Relaxed structures from a DFT study of these cases:
- an O vacancy near the interface of amorphous HfO2 on amorphous InGaZnO4
- an O vacancy with added 2 F near the interface of amorphous HfO2 on amorphous InGaZnO4

They can include metastable forms and reference structures, such as a clean host or a free molecule. Learned potentials proposed many of the starting structures, and made any amorphous part.

A periodic cell (F2Ga20Hf40In20O159Zn20), relaxed in HSE06:
261
Lattice="11 0 0 0 11 0 0 0 26.3517" pbc="T T T"
O 7.901 1.06 0.04
O 6.08 8.417 0.09
In 1.742 9.335 0.229
O 5.222 0.07 0.461
O 4.376 5.74 0.455
Ga 0.866 4.364 0.72
O 3.445 8.289 0.682
O 10.389 5.624 0.849
In 9.521 2.167 0.905
Zn 5.287 2.013 1.005
O 0.217 7.995 1.12
O 7.689 9.776 1.508
Zn 7.03 7.526 1.578
O 7.216 5.44 1.706
In 4.86 9.561 1.812
O 0.774 10.299 1.848
In 1.902 1.042 1.917
O 1.866 5.409 1.946
In 9.731 9.583 1.887
O 0.844 2.877 1.999
Zn 7.32 0.579 2.077
O 3.687 2.121 2.156
Ga 9.033 5.514 2.209
O 6.692 2.395 2.345
In 3.675 6.596 2.263
O 8.832 7.46 2.297
Ga 0.68 6.787 2.449
O 9.282 3.665 2.604
O 9.306 0.849 2.657
Zn 2.937 3.756 2.797
O 5.413 7.752 2.752
O 3.239 10.444 2.814
Zn 6.282 4.171 2.911
O 2.003 7.836 3.119
O 4.551 4.78 3.38
O 5.898 10.825 3.368
O 10.501 5.924 3.606
Ga 1.657 9.625 3.551
Zn 4.295 0.937 3.673
In 0.135 3.851 3.795
Zn 8.267 2.429 3.876
O 10.361 9.279 3.939
O 1.262 0.607 4.08
O 2.032 4.011 4.513
O 7.746 5.935 4.526
In 9.179 7.564 4.508
In 10.259 0.336 4.64
In 5.886 7.157 4.7
O 3.774 6.757 4.757
Ga 6.906 10.341 4.797
O 7.362 8.617 4.934
O 6.84 3.225 5.021
O 10.151 2.605 5.119
O 8.247 0.599 5.243
O 3.835 1.724 5.351
In 3.753 4.736 5.41
O 2.098 9.403 5.389
Ga 7.317 4.762 5.886
Ga 3.047 7.93 5.928
In 2.104 0.634 6.046
Zn 5.543 2.069 6.052
O 5.702 5.593 6.233
O 6.032 0.03 6.261
O 9.92 7.435 6.466
O 0.062 10.768 6.544
O 4.797 8.391 6.566
Zn 0.434 8.726 6.663
Ga 10.66 2.946 6.871
Ga 7.854 0.843 7.106
O 1.899 7.243 7.138
O 0.074 4.696 7.205
O 1.206 2.078 7.347
O 3.438 4.361 7.405
O 8.328 4.77 7.424
Ga 4.943 10.04 7.366
Ga 9.764 5.967 7.521
Zn 5.623 6.945 7.646
O 3.235 10.672 7.614
O 6.565 2.096 7.724
O 9.3 2.066 7.818
Zn 1.804 5.422 7.769
O 8.597 10.478 8.062
In 10.518 0.243 8.584
O 0.632 9.174 8.637
O 7.175 7.231 8.708
O 5.865 10.28 8.891
Zn 2.166 2.168 8.972
In 7.827 3.276 8.967
Ga 4.316 4.467 9.085
O 4.534 6.342 9.106
Ga 2.341 9.904 9.064
O 10.235 6.359 9.302
In 7.62 9.132 9.255
Zn 5.473 1.193 9.379
O 3.995 2.68 9.51
O 1.497 0.392 9.639
O 2.307 5.335 9.774
Ga 10.928 8.023 9.868
O 3.572 8.841 9.892
O 6.166 4.424 9.966
Ga 3.14 7.034 10.26
O 7.014 1.806 10.416
O 9.948 0.884 10.508
In 6.295 6.554 10.545
O 9.393 8.815 10.452
O 4.396 0.415 10.85
O 1.494 2.62 10.845
O 8.876 3.812 10.761
Ga 9.537 5.53 10.812
O 1.4 7.685 10.936
O 6.492 8.811 11.093
Ga 4.798 9.66 11.147
Ga 1.621 4.397 11.235
Zn 0.663 0.712 11.427
In 8.203 0.583 11.556
In 3.502 2.088 11.576
O 8.14 6.393 11.561
O 4.454 6.726 11.645
Zn 6.883 3.386 11.68
O 0.003 5.038 11.875
O 3.331 4.166 11.997
In 8.669 8.287 12.395
In 9.839 3.107 12.625
O 1.18 10.124 12.608
Ga 1.275 8.288 12.746
Ga 3.757 5.644 12.927
O 4.165 9.314 12.856
O 8.932 10.28 12.909
O 7.962 2.166 12.99
F 6.363 0.113 13.124
O 0.079 1.6 13.25
F 5.851 4.194 13.175
O 10.601 7.533 13.212
O 3.027 1.378 13.419
O 2.217 6.716 13.379
Zn 10.593 10.641 13.721
O 1.347 4.043 13.824
Zn 5.669 8.743 13.834
O 7.353 7.975 13.914
Zn 2.969 10.457 13.868
O 9.686 4.465 14.142
Hf 0.258 5.761 14.117
Hf 1.647 2.296 14.545
O 4.244 5.686 14.693
Hf 7.11 1.078 14.758
O 1.911 8.818 14.803
O 5.578 2.374 15.303
Zn 8.194 7.098 15.315
Hf 5.533 4.356 15.447
Hf 3.072 7.314 15.399
O 7.262 5.257 15.528
O 4.803 8.319 15.561
O 0.016 10.774 15.564
O 8.456 2.462 15.681
O 8.329 10.918 15.711
O 1.511 5.949 15.772
O 9.961 6.262 15.823
O 5.669 10.911 15.842
O 2.796 0.137 15.88
O 3.009 2.951 15.992
Hf 9.018 4.344 16.127
O 0.426 2.277 16.192
Hf 9.726 1.039 16.567
Hf 4.324 1.301 16.621
Hf 1.328 9.748 16.645
O 7.554 7.911 16.952
Hf 5.929 9.249 17.081
O 2.416 7.929 17.244
O 10.729 8.345 17.271
O 10.768 4.383 17.401
O 5.361 4.474 17.409
Hf 0.477 6.48 17.427
Hf 1.636 3.279 17.596
O 8.228 4.784 17.937
O 5.756 1.601 18.09
O 5.138 7.626 18.13
O 9.954 10.672 18.072
O 9.277 2.156 18.297
Hf 6.652 6.174 18.315
Hf 8.956 8.806 18.31
O 3.305 2.233 18.368
O 7.305 10.053 18.447
O 1.994 10.396 18.391
O 1.95 5.161 18.512
O 4.708 10.194 18.477
O 0.832 2.128 19.031
Hf 3.446 8.605 19.096
Hf 5.138 3.283 19.216
Hf 9.784 3.966 19.256
O 10.519 6.095 19.284
O 8.006 7.247 19.331
Hf 9.787 0.774 19.741
O 1.597 7.819 19.731
Hf 6.215 0.345 19.758
Hf 2.467 0.863 19.81
O 5.718 5.338 19.814
O 9.934 8.74 20.088
O 6.756 2.569 20.225
O 4.487 1.329 20.443
Hf 1.369 5.845 20.381
O 8.526 4.876 20.482
O 8.153 0.131 20.705
O 0.466 0.208 20.73
O 4.196 7.672 20.73
O 2.921 9.973 20.665
O 4.067 3.867 20.832
O 0.344 4.192 20.794
O 9.57 2.465 20.873
Hf 9.239 6.745 20.952
Hf 0.711 9.141 21.122
O 2.227 2.056 21.509
O 5.977 10.01 21.453
Hf 4.642 5.753 21.66
Hf 7.585 3.602 21.773
O 0.16 7.029 21.784
Hf 0.357 2.447 21.943
O 7.893 7.864 21.913
O 2.526 5.947 22
O 6.498 5.24 22.323
Hf 4.156 9.245 22.298
Hf 4.119 2.372 22.363
Hf 7.888 9.824 22.36
O 2.064 8.702 22.632
O 10.076 9.577 22.583
O 4.009 0.246 22.87
O 6.178 2.478 22.893
O 8.926 5.624 22.859
O 5.083 7.42 23.123
O 4.148 4.319 23.246
O 8.717 2.953 23.338
O 0.529 0.93 23.476
Hf 1.527 6.97 23.474
O 0.431 3.518 23.591
Hf 7.231 6.756 23.582
O 8.502 0.166 23.951
O 7.247 8.83 24.087
O 3.269 2.144 24.338
Hf 9.659 4.49 24.427
Hf 10.369 10.479 24.386
O 3.954 9.286 24.526
O 6.115 0.361 24.573
Hf 7.293 2.049 24.605
O 0.078 6.079 24.613
O 2.952 6.353 24.716
Hf 4.125 0.263 24.888
O 5.887 5.872 24.913
O 0.61 8.678 24.899
Hf 1.198 2.08 25.037
Hf 3.988 4.378 25.209
O 8.5 6.381 25.249
Hf 4.57 7.438 25.355
O 8.222 3.642 25.675
O 5.565 3.098 25.755
Hf 7.259 10.054 25.776
Hf 10.152 7.341 25.87
O 9.291 9.289 25.865
O 10.802 0.811 25.955
O 10.727 3.335 25.957
O 2.245 3.723 26.012
O 2.379 0.398 26.118
Zn 6.809 4.843 26.279
